Relaxed structures from a DFT study of an O vacancy near the interface of SiO2 on the polar faces of 4H-SiC

They can include metastable forms and reference structures, such as a clean host or a free molecule. Learned potentials proposed many of the starting structures, and made any amorphous part.

A reaction's end (C91H9O62Si120, charge +1), relaxed in r2SCAN:
282
Lattice="11.0972 0 0 -0.4268 11.089 0 -0.8096 0.6209 25.9901" pbc="T T T"
C 4.065 4.641 0.518
C 4.931 1.633 0.638
C 3.167 7.627 0.641
C 10.844 0.124 0.74
C 1.891 2.388 0.727
C 10.001 3.074 0.715
C 1.03 5.346 0.727
C 6.153 6.866 0.698
C 8.27 9.034 0.694
C 2.313 10.562 0.739
C 7.945 1.033 0.752
C 7.027 3.89 0.773
C 9.177 6.064 0.829
C 0.18 8.301 0.788
C 5.297 9.817 0.776
Si 3.629 2.899 1.234
Si 2.776 5.865 1.222
Si 0.616 3.61 1.311
Si 5.737 5.133 1.306
Si 4.874 8.092 1.341
Si 1.892 8.829 1.346
Si 7.022 10.319 1.283
Si 1.459 0.669 1.364
Si 6.584 2.174 1.358
Si 8.726 4.31 1.39
Si -0.198 6.59 1.411
Si 7.842 7.338 1.352
Si 9.98 9.511 1.371
Si 4.028 11.045 1.357
Si 9.63 1.371 1.481
C 2.772 5.855 3.146
C 1.469 0.678 3.241
C 6.592 2.156 3.235
C 3.621 2.903 3.154
C 0.62 3.628 3.205
C 8.738 4.36 3.25
C 5.733 5.118 3.197
C 7.879 7.324 3.225
C 4.882 8.079 3.218
C 1.905 8.814 3.227
C 10.001 9.532 3.246
C 7.034 10.317 3.19
C 4.033 11.04 3.233
C 9.605 1.404 3.309
C -0.218 6.581 3.263
Si 5.309 3.393 3.847
Si 2.342 4.133 3.813
Si 4.46 6.35 3.841
Si 6.594 8.578 3.842
Si 6.168 0.433 3.864
Si 3.185 1.184 3.853
Si 0.216 1.913 3.898
Si 8.298 2.638 3.889
Si 10.451 4.853 3.876
Si 7.442 5.599 3.856
Si 1.501 7.081 3.853
Si 9.588 7.813 3.881
Si 3.608 9.313 3.868
Si 0.62 10.037 3.876
Si 8.729 10.761 3.892
C 5.314 3.387 5.742
C 2.343 4.13 5.723
C 7.448 5.601 5.741
C 4.461 6.35 5.734
C 1.495 7.081 5.742
C 6.595 8.571 5.735
C 6.171 0.422 5.751
C 3.186 1.178 5.752
C 0.205 1.909 5.774
C 8.3 2.638 5.763
C 10.448 4.856 5.753
C 9.589 7.814 5.76
C 3.611 9.309 5.757
C 0.624 10.038 5.766
C 8.728 10.765 5.769
Si 1.483 0.678 6.399
Si 9.584 1.404 6.383
Si 6.588 2.143 6.38
Si 3.614 2.898 6.387
Si 0.642 3.636 6.379
Si 8.733 4.367 6.372
Si 5.735 5.116 6.368
Si 2.765 5.849 6.382
Si -0.213 6.584 6.371
Si 7.87 7.333 6.365
Si 4.889 8.074 6.379
Si 1.909 8.806 6.391
Si 10.014 9.54 6.397
Si 7.019 10.285 6.397
Si 4.038 11.032 6.393
C 8.736 4.364 8.246
C 5.732 5.118 8.246
C -0.21 6.588 8.244
C 7.867 7.338 8.238
C 1.481 0.678 8.287
C 9.582 1.399 8.254
C 6.586 2.134 8.26
C 3.616 2.893 8.283
C 0.647 3.635 8.255
C 2.762 5.848 8.278
C 4.891 8.072 8.269
C 1.91 8.804 8.278
C 10.014 9.542 8.279
C 7.019 10.287 8.285
C 4.038 11.028 8.286
Si 6.998 3.864 8.844
Si 9.166 6.12 8.833
Si 7.879 0.925 8.919
Si 4.886 1.659 8.943
Si 1.913 2.408 8.928
Si 10.044 3.113 8.855
Si 4.037 4.615 8.923
Si 1.056 5.353 8.915
Si 6.169 6.838 8.896
Si 3.192 7.572 8.921
Si 0.201 8.307 8.905
Si 8.301 9.052 8.908
Si 5.313 9.791 8.927
Si 2.334 10.53 8.919
Si -0.66 11.273 8.911
C 10.055 3.101 10.716
C 6.989 3.854 10.694
C 9.165 6.124 10.681
C 7.882 0.928 10.829
C 1.911 2.415 10.834
C 4.041 4.615 10.829
C 1.055 5.348 10.824
C 6.17 6.835 10.791
C 3.196 7.573 10.826
C 0.196 8.301 10.795
C 8.299 9.05 10.802
C 5.313 9.79 10.831
C 2.329 10.53 10.806
C -0.664 11.28 10.803
C 4.884 1.656 10.871
Si 8.736 4.36 11.114
Si 1.475 0.681 11.419
Si 5.775 5.097 11.4
Si -0.254 6.566 11.407
Si 7.885 7.304 11.399
Si 1.899 8.804 11.427
Si 10.017 9.548 11.406
Si 7.024 10.284 11.449
Si 9.591 1.431 11.461
Si 6.61 2.169 11.459
Si 3.604 2.906 11.508
Si 0.607 3.627 11.466
Si 2.768 5.849 11.465
Si 4.905 8.065 11.473
Si 4.024 11.003 11.486
C 8.742 4.343 12.838
C 1.479 0.681 13.277
C 5.818 5.083 13.282
C -0.282 6.538 13.309
C 7.904 7.275 13.297
C 1.881 8.8 13.302
C 10.019 9.562 13.276
C 7.025 10.283 13.339
C 9.587 1.456 13.441
C 6.623 2.179 13.393
C 0.568 3.629 13.422
C 2.786 5.862 13.373
C 4.923 8.058 13.417
C 4.021 10.984 13.408
C 3.586 2.923 13.472
Si 7.639 5.442 13.813
Si 8.359 2.882 13.895
Si 10.199 4.797 13.866
Si 4.557 6.301 13.937
Si 1.423 7.076 13.909
Si 9.6 7.819 13.862
Si 0.621 10.047 13.897
Si 8.733 10.782 13.944
Si 6.171 0.429 13.971
Si 3.166 1.149 13.975
Si 0.228 1.877 14.006
Si 5.351 3.414 13.974
Si 6.665 8.53 13.978
Si 3.559 9.219 14.041
Si 2.251 4.197 14.055
C 8.722 4.411 15.164
H 1.262 7.151 15.356
O 9.544 7.952 15.495
O 0.674 10.211 15.546
O 6.054 0.427 15.589
O 2.959 1.028 15.61
O 5.515 3.622 15.609
O 4.794 6.163 15.57
O 6.993 8.569 15.614
O 8.738 10.526 15.58
O 0.429 1.66 15.67
O 2.002 4.473 15.677
O 3.331 8.944 15.661
Si 8.492 9.013 16.144
Si 1.532 0.544 16.233
H 8.702 4.452 16.25
Si 5.192 4.911 16.533
Si 6.221 0.739 17.147
H 10.4 1.724 17.098
Si 2.408 5.129 17.11
O 2.445 6.744 17.109
Si 3.083 8.239 17.115
O 7.445 1.781 17.314
O 3.889 4.566 17.431
O 6.283 5.274 17.67
O 8.764 8.957 17.716
O 4.887 1.445 17.758
O 4.545 8.171 17.793
O 1.212 11.496 17.839
O 6.086 10.4 17.875
O 10.016 1.512 17.962
O 2.093 9.095 18.074
O 1.513 4.583 18.349
Si 8.603 2.132 18.382
O 8.727 3.753 18.542
Si 5.582 9.059 18.637
O 8.954 6.465 18.704
Si 8.392 7.973 18.936
Si 1.48 10.315 18.941
O 6.782 8.056 19.054
Si 4.565 2.205 19.154
O 2.999 2.585 19.293
Si 5.88 5.033 19.26
O 5.493 3.477 19.432
Si 8.696 5.064 19.487
Si 1.892 3.688 19.656
H 4.831 5.929 19.74
O 0.077 9.986 19.678
O 8.15 1.419 19.77
O 4.859 9.543 19.988
O 0.528 2.991 20.195
O 7.226 5.229 20.152
O 2.504 10.663 20.172
O 4.977 1.153 20.305
O 9.051 8.552 20.289
O 9.781 4.861 20.674
Si 4.056 10.754 20.666
Si 10.084 9.67 20.817
O 2.437 4.617 20.91
Si 8.659 1.139 21.267
Si -0.525 3.578 21.282
O 9.247 10.96 21.319
O 9.515 2.451 21.716
O 1.049 6.664 21.769
O -0.268 8.989 22.11
O 7.348 0.91 22.213
Si 1.646 5.203 22.193
O 4.498 10.652 22.227
O 0.382 4.197 22.513
Si 0.219 7.62 22.755
Si 5.606 11.51 23.051
O 9.967 6.705 23.183
O 2.481 5.478 23.559
O 5.229 1.576 23.816
O 8.605 4.385 23.978
O 1.093 7.827 24.102
O 4.11 3.7 24.229
Si 9.077 5.883 24.159
O 2.643 1.554 24.346
O 9.714 2.039 24.288
O 5.071 5.993 24.303
O 3.907 8.171 24.27
O 6.69 8.219 24.288
O 2.301 10.063 24.299
O 8.694 10.378 24.323
O 6.13 10.625 24.291
O -0.016 11.279 24.307
Si 3.673 5.17 24.628
Si 4.083 2.197 24.744
Si 5.297 7.518 24.827
Si 2.411 8.532 24.788
Si 7.3 9.68 24.837
Si 1.486 11.311 24.887
Si 9.618 11.634 24.871
Si 8.715 3.067 25.035
O 7.389 2.105 25.326
O 8.565 6.735 25.356
H 1.034 2.992 25.619
H 0.238 6 25.616
H 6.227 4.487 25.669
H -0.639 8.889 25.682
H 4.459 10.445 25.673

A reaction's end (C91H9O62Si120, charge +1), relaxed in r2SCAN:
282
Lattice="11.0972 0 0 -0.4268 11.089 0 -0.8096 0.6209 25.9901" pbc="T T T"
C 0.846 5.33 0.447
C 4.039 4.634 0.487
C 4.922 1.637 0.631
C 3.174 7.634 0.622
C 7.952 1.04 0.726
C 1.874 2.393 0.723
C 6.153 6.859 0.701
C 8.27 9.025 0.704
C 2.315 10.565 0.73
C 10.841 0.105 0.758
C 9.985 3.03 0.818
C 7.014 3.889 0.77
C 0.175 8.291 0.796
C 5.296 9.813 0.772
C 9.151 6.063 0.858
Si 2.694 5.837 1.095
Si 3.614 2.893 1.226
Si 6.586 2.172 1.342
Si 0.583 3.614 1.29
Si 5.723 5.128 1.297
Si 1.882 8.835 1.34
Si 7.029 10.321 1.271
Si 1.448 0.669 1.364
Si 8.708 4.308 1.418
Si -0.245 6.582 1.414
Si 7.842 7.326 1.368
Si 4.889 8.085 1.351
Si 9.973 9.501 1.387
Si 4.029 11.048 1.354
Si 9.615 1.349 1.51
C 3.609 2.9 3.144
C 2.721 5.845 3.065
C 1.462 0.675 3.239
C 6.584 2.15 3.225
C 0.611 3.637 3.192
C 5.715 5.111 3.186
C 7.864 7.32 3.239
C 4.871 8.074 3.215
C 1.898 8.812 3.216
C 7.026 10.312 3.187
C 4.026 11.038 3.227
C 9.59 1.383 3.333
C 8.718 4.351 3.274
C -0.226 6.573 3.265
C 9.992 9.522 3.257
Si 3.177 1.182 3.848
Si 5.299 3.385 3.837
Si 2.325 4.131 3.794
Si 4.43 6.339 3.803
Si 1.484 7.075 3.836
Si 6.586 8.574 3.845
Si 6.163 0.43 3.859
Si 0.204 1.912 3.89
Si 8.286 2.628 3.897
Si 10.436 4.848 3.878
Si 7.425 5.595 3.861
Si 9.575 7.804 3.885
Si 3.598 9.312 3.862
Si 0.61 10.034 3.876
Si 8.718 10.749 3.906
C 6.163 0.418 5.748
C 3.178 1.176 5.747
C 5.305 3.381 5.733
C 2.334 4.13 5.708
C 7.432 5.598 5.744
C 4.44 6.343 5.708
C 1.488 7.076 5.73
C 6.583 8.567 5.735
C 0.197 1.908 5.769
C 8.288 2.631 5.769
C 10.437 4.851 5.754
C 9.58 7.807 5.763
C 3.6 9.307 5.75
C 0.616 10.034 5.764
C 8.718 10.755 5.779
Si 1.475 0.676 6.395
Si 9.575 1.399 6.383
Si 6.578 2.139 6.38
Si 3.604 2.897 6.378
Si 0.634 3.634 6.374
Si 8.722 4.362 6.371
Si 5.719 5.112 6.357
Si 2.753 5.846 6.374
Si -0.221 6.579 6.368
Si 7.859 7.329 6.366
Si 4.875 8.068 6.368
Si 1.901 8.801 6.386
Si 10.006 9.533 6.4
Si 7.008 10.28 6.4
Si 4.03 11.029 6.389
C 8.728 4.362 8.245
C 5.72 5.116 8.238
C -0.216 6.585 8.242
C 7.859 7.336 8.237
C 1.474 0.675 8.284
C 9.576 1.396 8.253
C 6.576 2.131 8.258
C 3.608 2.89 8.277
C 0.641 3.632 8.251
C 2.754 5.845 8.271
C 4.881 8.066 8.26
C 1.902 8.8 8.274
C 10.008 9.538 8.28
C 7.01 10.284 8.287
C 4.03 11.025 8.282
Si 6.989 3.863 8.839
Si 9.159 6.118 8.831
Si 7.872 0.922 8.918
Si 4.878 1.656 8.94
Si 1.905 2.405 8.924
Si 10.037 3.111 8.852
Si 4.029 4.612 8.917
Si 1.049 5.35 8.911
Si 6.16 6.835 8.891
Si 3.184 7.569 8.917
Si 0.194 8.304 8.904
Si 8.293 9.05 8.908
Si 5.304 9.788 8.924
Si 2.327 10.527 8.916
Si -0.667 11.27 8.91
C 10.05 3.1 10.713
C 6.983 3.854 10.689
C 9.161 6.124 10.679
C 7.877 0.927 10.827
C 1.905 2.413 10.831
C 4.035 4.613 10.825
C 1.05 5.346 10.821
C 6.164 6.834 10.788
C 3.191 7.571 10.823
C 0.192 8.299 10.794
C 8.294 9.049 10.801
C 5.307 9.788 10.828
C 2.325 10.528 10.804
C -0.669 11.278 10.801
C 4.878 1.655 10.868
Si 8.731 4.359 11.111
Si 1.471 0.679 11.417
Si 5.769 5.096 11.396
Si -0.259 6.565 11.406
Si 7.88 7.303 11.398
Si 1.895 8.803 11.426
Si 10.012 9.547 11.405
Si 7.019 10.283 11.448
Si 9.586 1.43 11.459
Si 6.604 2.168 11.455
Si 3.599 2.904 11.505
Si 0.602 3.626 11.463
Si 2.763 5.847 11.461
Si 4.9 8.064 11.471
Si 4.02 11.002 11.485
C 8.739 4.343 12.835
C 1.477 0.68 13.276
C 5.815 5.083 13.278
C -0.285 6.537 13.309
C 7.9 7.275 13.296
C 1.879 8.799 13.303
C 10.017 9.562 13.276
C 7.022 10.283 13.338
C 9.585 1.456 13.439
C 6.62 2.18 13.388
C 0.566 3.629 13.42
C 2.784 5.862 13.368
C 4.92 8.058 13.416
C 4.021 10.984 13.41
C 3.583 2.923 13.469
Si 7.636 5.441 13.81
Si 8.355 2.882 13.892
Si 10.195 4.796 13.864
Si 4.555 6.301 13.934
Si 1.421 7.075 13.908
Si 9.597 7.818 13.861
Si 0.619 10.047 13.897
Si 8.73 10.782 13.942
Si 6.171 0.432 13.972
Si 3.164 1.15 13.974
Si 0.226 1.877 14.004
Si 5.348 3.415 13.97
Si 6.664 8.531 13.979
Si 3.558 9.22 14.042
Si 2.249 4.197 14.051
C 8.718 4.409 15.161
H 1.263 7.149 15.356
O 9.542 7.952 15.495
O 0.674 10.211 15.547
O 6.071 0.444 15.591
O 2.959 1.029 15.609
O 5.516 3.623 15.605
O 4.795 6.165 15.566
O 6.993 8.572 15.615
O 8.738 10.528 15.578
O 0.429 1.66 15.669
O 2.005 4.48 15.673
O 3.335 8.948 15.665
Si 8.494 9.017 16.146
Si 1.533 0.545 16.233
H 8.698 4.449 16.247
Si 5.197 4.914 16.529
H 10.404 1.736 17.091
Si 2.414 5.135 17.104
O 2.456 6.751 17.111
Si 3.095 8.246 17.121
Si 6.234 0.753 17.152
O 7.454 1.796 17.339
O 3.894 4.57 17.427
O 6.292 5.281 17.659
O 8.775 8.969 17.717
O 4.894 1.455 17.756
O 4.558 8.182 17.798
O 1.219 11.497 17.84
O 6.097 10.412 17.875
O 10.029 1.524 17.959
O 2.108 9.101 18.086
O 1.516 4.586 18.339
Si 8.623 2.148 18.396
O 8.753 3.768 18.558
Si 5.597 9.071 18.641
O 8.974 6.487 18.719
Si 8.409 7.993 18.947
Si 1.503 10.328 18.949
O 6.8 8.074 19.063
Si 4.574 2.219 19.151
O 3.004 2.586 19.291
Si 5.894 5.048 19.253
O 5.495 3.494 19.427
Si 8.715 5.083 19.501
Si 1.9 3.694 19.646
H 4.848 5.949 19.726
O 0.109 10.003 19.708
O 8.19 1.43 19.789
O 4.877 9.558 19.993
O 7.238 5.239 20.144
O 0.537 3.012 20.203
O 2.53 10.681 20.175
O 4.999 1.173 20.303
O 9.074 8.585 20.296
O 9.811 4.897 20.679
Si 4.084 10.775 20.67
Si -0.994 9.699 20.834
O 2.474 4.643 20.879
Si 8.688 1.168 21.293
Si -0.509 3.613 21.298
O 9.286 10.989 21.355
O 9.532 2.487 21.74
O 1.113 6.708 21.751
O -0.245 8.992 22.134
O 7.373 0.93 22.23
Si 1.688 5.221 22.164
O 4.526 10.676 22.231
O 0.441 4.221 22.495
Si 0.215 7.6 22.721
Si 5.639 11.518 23.07
O 2.495 5.523 23.547
O -0.862 6.718 23.508
O 5.244 1.56 23.857
O 1.227 7.841 24.139
O 4.099 3.696 24.19
O 9.179 4.465 24.241
O 2.631 1.576 24.338
O 9.773 2 24.312
O 5.06 6 24.3
O 6.735 8.209 24.294
O 4.023 8.251 24.256
O 2.327 10.106 24.251
O 8.721 10.342 24.332
O 6.165 10.617 24.296
O -0.009 11.22 24.318
Si 3.681 5.163 24.612
Si 4.081 2.203 24.741
Si 9.826 5.86 24.824
H 0.94 7.144 24.782
Si 5.371 7.5 24.831
Si 2.595 8.653 24.836
Si 7.327 9.656 24.843
Si 1.485 11.333 24.883
Si 9.626 11.6 24.889
Si 8.852 3.095 25.084
O 7.469 2.136 25.316
O 8.553 6.695 25.406
H 1.02 2.998 25.615
H 6.258 4.496 25.666
H -0.681 8.895 25.691
H 4.487 10.456 25.669

A reaction's end (C91H9O62Si120, charge +1), relaxed in r2SCAN:
282
Lattice="11.0972 0 0 -0.4268 11.089 0 -0.8096 0.6209 25.9901" pbc="T T T"
C 4.04 4.632 0.478
C 0.857 5.307 0.496
C 4.923 1.635 0.637
C 3.167 7.631 0.616
C 7.957 1.041 0.719
C 1.875 2.389 0.737
C 6.151 6.86 0.699
C 8.273 9.027 0.702
C 2.315 10.566 0.746
C 10.846 0.102 0.758
C 9.993 3.027 0.825
C 7.017 3.889 0.766
C 9.169 6.071 0.838
C 0.181 8.287 0.806
C 5.297 9.813 0.774
Si 2.694 5.846 1.074
Si 3.617 2.895 1.227
Si 6.589 2.172 1.337
Si 0.588 3.598 1.325
Si 5.721 5.129 1.292
Si 4.876 8.083 1.339
Si 1.891 8.827 1.341
Si 7.027 10.319 1.267
Si 1.453 0.664 1.374
Si 8.711 4.311 1.405
Si -0.239 6.587 1.434
Si 7.842 7.326 1.353
Si 9.977 9.496 1.387
Si 4.031 11.044 1.359
Si 9.617 1.342 1.512
C 3.612 2.9 3.147
C 2.723 5.841 3.062
C 1.462 0.673 3.247
C 6.588 2.149 3.222
C 0.613 3.631 3.212
C 5.716 5.109 3.183
C 7.869 7.317 3.228
C 4.871 8.072 3.211
C 1.901 8.81 3.222
C 7.029 10.311 3.184
C 4.029 11.037 3.232
C 9.593 1.381 3.335
C 8.722 4.354 3.264
C -0.223 6.571 3.276
C 9.994 9.521 3.258
Si 5.302 3.384 3.835
Si 2.331 4.133 3.797
Si 4.429 6.338 3.798
Si 1.492 7.073 3.838
Si 6.586 8.57 3.836
Si 6.166 0.428 3.858
Si 3.179 1.181 3.85
Si 0.205 1.906 3.9
Si 8.288 2.629 3.892
Si 10.437 4.846 3.883
Si 7.425 5.595 3.855
Si 9.576 7.804 3.886
Si 3.601 9.31 3.862
Si 0.613 10.03 3.878
Si 8.719 10.746 3.905
C 6.166 0.418 5.747
C 3.18 1.175 5.749
C 5.308 3.38 5.732
C 2.337 4.129 5.712
C 7.434 5.597 5.74
C 4.442 6.342 5.707
C 1.49 7.075 5.733
C 6.585 8.566 5.731
C 0.198 1.906 5.775
C 8.291 2.632 5.766
C 10.438 4.85 5.758
C 9.581 7.806 5.763
C 3.603 9.306 5.752
C 0.617 10.033 5.767
C 8.719 10.754 5.779
Si 1.477 0.674 6.397
Si 9.576 1.398 6.383
Si 6.58 2.139 6.377
Si 3.607 2.896 6.378
Si 0.636 3.633 6.375
Si 8.722 4.362 6.37
Si 5.721 5.112 6.354
Si 2.756 5.845 6.374
Si -0.219 6.579 6.367
Si 7.86 7.328 6.363
Si 4.878 8.066 6.365
Si 1.904 8.8 6.386
Si 10.007 9.532 6.4
Si 7.01 10.278 6.397
Si 4.033 11.028 6.388
C 8.729 4.362 8.245
C 5.722 5.116 8.237
C -0.214 6.585 8.242
C 7.86 7.336 8.236
C 1.476 0.675 8.286
C 9.577 1.396 8.254
C 6.578 2.131 8.257
C 3.61 2.89 8.277
C 0.642 3.632 8.252
C 2.756 5.845 8.272
C 4.883 8.066 8.259
C 1.904 8.8 8.275
C 10.009 9.538 8.281
C 7.011 10.283 8.286
C 4.032 11.025 8.283
Si 6.99 3.863 8.837
Si 9.161 6.118 8.829
Si 7.873 0.922 8.916
Si 4.88 1.656 8.938
Si 1.907 2.405 8.923
Si 10.038 3.111 8.851
Si 4.031 4.612 8.916
Si 1.051 5.35 8.91
Si 6.162 6.835 8.889
Si 3.186 7.569 8.915
Si 0.196 8.304 8.903
Si 8.294 9.05 8.907
Si 5.306 9.787 8.922
Si 2.329 10.527 8.915
Si -0.666 11.27 8.91
C 10.05 3.1 10.713
C 6.985 3.854 10.688
C 9.162 6.124 10.678
C 7.878 0.927 10.827
C 1.907 2.413 10.83
C 4.037 4.614 10.824
C 1.052 5.347 10.82
C 6.165 6.834 10.787
C 3.192 7.572 10.822
C 0.193 8.3 10.793
C 8.295 9.05 10.801
C 5.309 9.788 10.828
C 2.327 10.529 10.805
C -0.668 11.278 10.802
C 4.88 1.655 10.867
Si 8.732 4.36 11.11
Si 1.472 0.68 11.416
Si 5.771 5.097 11.394
Si -0.257 6.566 11.403
Si 7.881 7.304 11.396
Si 1.897 8.804 11.423
Si 10.013 9.547 11.404
Si 7.02 10.284 11.448
Si 9.587 1.43 11.457
Si 6.606 2.169 11.452
Si 3.601 2.905 11.502
Si 0.603 3.626 11.46
Si 2.765 5.848 11.458
Si 4.901 8.064 11.469
Si 4.022 11.004 11.484
C 8.74 4.344 12.835
C 1.478 0.681 13.276
C 5.816 5.084 13.277
C -0.283 6.538 13.306
C 7.901 7.276 13.296
C 1.88 8.801 13.3
C 10.017 9.562 13.276
C 7.022 10.284 13.34
C 9.585 1.456 13.439
C 6.621 2.182 13.385
C 0.566 3.629 13.416
C 2.786 5.864 13.366
C 4.92 8.059 13.415
C 4.024 10.988 13.412
C 3.585 2.924 13.468
Si 7.637 5.443 13.809
Si 8.357 2.883 13.89
Si 10.197 4.797 13.862
Si 4.557 6.303 13.932
Si 1.423 7.077 13.904
Si 9.598 7.818 13.858
Si 0.619 10.048 13.895
Si 8.732 10.782 13.943
Si 6.175 0.437 13.973
Si 3.164 1.152 13.974
Si 0.226 1.878 14.002
Si 5.35 3.416 13.967
Si 2.25 4.198 14.042
Si 6.664 8.532 13.977
Si 3.559 9.224 14.036
C 8.721 4.409 15.161
H 1.262 7.152 15.351
O 9.543 7.949 15.493
O 0.672 10.212 15.545
O 6.087 0.468 15.595
O 2.956 1.032 15.61
O 5.517 3.622 15.604
O 4.8 6.165 15.566
O 6.993 8.57 15.615
O 8.74 10.525 15.581
O 0.425 1.661 15.668
O 2.003 4.483 15.663
O 3.33 8.961 15.659
Si 8.494 9.012 16.143
Si 1.528 0.546 16.231
H 8.703 4.449 16.248
Si 5.196 4.912 16.527
H 10.386 1.741 17.082
Si 2.413 5.146 17.087
O 2.459 6.76 17.097
Si 3.09 8.257 17.111
Si 6.234 0.775 17.157
O 7.442 1.832 17.367
O 3.887 4.574 17.42
O 6.285 5.268 17.67
O 8.774 8.95 17.716
O 4.885 1.466 17.754
O 4.554 8.199 17.783
O 1.208 11.494 17.838
O 6.1 10.431 17.876
O 10.02 1.537 17.957
O 2.099 9.1 18.082
O 1.502 4.607 18.317
Si 8.621 2.151 18.424
Si 5.587 9.088 18.631
O 8.774 3.765 18.656
O 8.956 6.482 18.774
Si 1.486 10.322 18.945
Si 8.388 7.996 18.952
Si 4.536 2.223 19.145
O 6.78 8.078 19.054
O 2.957 2.574 19.257
Si 5.852 5.055 19.257
O 5.439 3.507 19.445
Si 1.875 3.704 19.614
Si 8.673 5.094 19.568
H 4.811 5.974 19.706
O 0.084 9.993 19.689
O 8.189 1.405 19.8
O 4.859 9.571 19.979
O 0.48 3.072 20.161
O 7.183 5.246 20.173
O 2.503 10.669 20.183
O 4.954 1.182 20.302
O 9.031 8.601 20.303
Si 4.061 10.776 20.671
O 9.727 4.94 20.818
Si 10.089 9.693 20.829
O 2.48 4.619 20.851
Si 8.682 1.155 21.307
Si -0.524 3.619 21.311
O 9.292 10.989 21.372
O 9.526 2.484 21.743
O 1.124 6.688 21.707
Si 1.721 5.213 22.143
O -0.263 8.963 22.104
O 7.364 0.928 22.237
O 4.521 10.673 22.223
O 0.454 4.226 22.483
H 9.836 6.079 22.681
Si 0.398 7.675 22.735
Si 5.628 11.508 23.077
O -0.839 6.616 23.392
O 2.537 5.506 23.506
O 5.234 1.544 23.869
O 1.24 7.902 24.062
O 4.123 3.692 24.197
O 9.802 1.993 24.31
O 9.276 4.477 24.271
O 5.084 5.99 24.302
O 3.993 8.216 24.263
O 6.736 8.197 24.305
O 2.409 10.136 24.315
O 8.723 10.339 24.329
O 6.164 10.603 24.291
O 0.009 11.19 24.328
O 2.612 1.596 24.353
Si 3.697 5.162 24.604
Si 4.074 2.2 24.749
Si 5.351 7.503 24.829
Si 2.521 8.605 24.793
Si 7.328 9.65 24.844
Si 9.941 5.829 24.949
Si 1.505 11.326 24.9
Si 9.645 11.585 24.89
Si 8.888 3.085 25.094
O 7.495 2.137 25.308
O 8.654 6.732 25.381
H 1.014 2.996 25.629
H 6.255 4.495 25.662
H -0.653 8.874 25.7
H 4.467 10.451 25.672
